Relaxed point defects in Sc2O3 (R-3c)

Each is one defect in a periodic cell, named by the atoms that it adds and removes. Nearby atoms may have rearranged, and its site needn't be the most stable one. Unless it was free, the lattice is the bulk crystal's, which may come from another functional.

One interstitial Si atom (O48Sc32Si, net moment 1.2 μB), relaxed in r2SCAN with the lattice free:
81
Lattice="5.342 9.2527 0 5.342 -9.2527 0 0 6.1685 -9.6318" pbc="T T T"
Sc 2.689 4.598 -9.371
Sc 8.028 4.651 -9.371
Sc 5.312 9.248 -9.371
Sc 5.343 -0.003 -9.296
Si 5.343 12.334 -9.09
O 6.192 4.446 -8.455
O 3.429 6.29 -8.455
O 6.408 7.761 -8.455
O 6.391 -1.57 -8.422
O 3.462 -0.126 -8.422
O 6.177 1.688 -8.422
O 3.737 3.064 -8.443
O 8.832 6.325 -8.443
O 3.46 9.107 -8.443
O 9.189 3.128 -8.258
O 0.79 4.354 -8.258
O 6.051 11.015 -8.258
Sc 5.343 6.166 -7.588
Sc 5.316 -3.059 -7.478
Sc 2.711 1.549 -7.478
Sc 8.003 1.501 -7.478
Sc 5.365 3.082 -6.93
Sc 2.662 7.688 -6.93
Sc 8.002 7.727 -6.93
Sc 5.343 12.334 -6.461
O 4.521 4.754 -6.086
O 6.977 6.159 -6.086
O 4.532 7.584 -6.086
O 4.546 -1.696 -6.028
O 7.208 0.153 -6.028
O 4.276 1.534 -6.028
O 7.211 2.939 -5.985
O 1.615 6.161 -5.985
O 7.204 9.397 -5.985
O 1.917 2.927 -5.936
O 9.861 4.818 -5.936
O 4.251 10.752 -5.936
Sc 5.343 -0.003 -5.134
Sc 2.718 4.632 -5.088
Sc 7.984 4.659 -5.088
Sc 5.328 9.206 -5.088
Sc 5.343 6.166 -4.766
Sc 5.353 -3.079 -4.481
Sc 2.674 1.526 -4.481
Sc 8.002 1.544 -4.481
O 6.414 -4.638 -3.611
O 3.486 -3.242 -3.627
O 6.127 -1.383 -3.606
O 3.755 0.008 -3.606
O 9.077 0.008 -3.627
O 0.793 1.387 -3.611
O 6.147 1.367 -3.606
O 3.467 3.225 -3.627
O 8.822 3.243 -3.611
O 6.346 4.727 -3.488
O 3.595 6.017 -3.488
O 6.088 7.754 -3.488
Sc 5.343 -6.171 -2.694
Sc 2.715 -1.549 -2.746
Sc 7.996 -1.506 -2.746
Sc 5.318 3.046 -2.746
Sc 5.343 -0.003 -2.081
Sc 2.602 4.574 -2.082
Sc 8.093 4.587 -2.082
Sc 5.335 9.336 -2.082
Sc 5.343 6.166 -1.956
O 4.472 4.353 -1.319
O 7.348 6.318 -1.319
O 4.209 7.826 -1.319
O 4.596 -4.775 -1.2
O 7.247 -2.94 -1.187
O 4.29 -1.535 -1.191
O 1.847 -0.183 -1.187
O 7.197 -0.148 -1.191
O 4.542 1.675 -1.191
O 9.85 1.736 -1.2
O 1.584 3.031 -1.2
O 6.935 3.115 -1.187
Sc 5.376 -3.077 -0.302
Sc 2.664 1.505 -0.302
Sc 7.989 1.563 -0.302
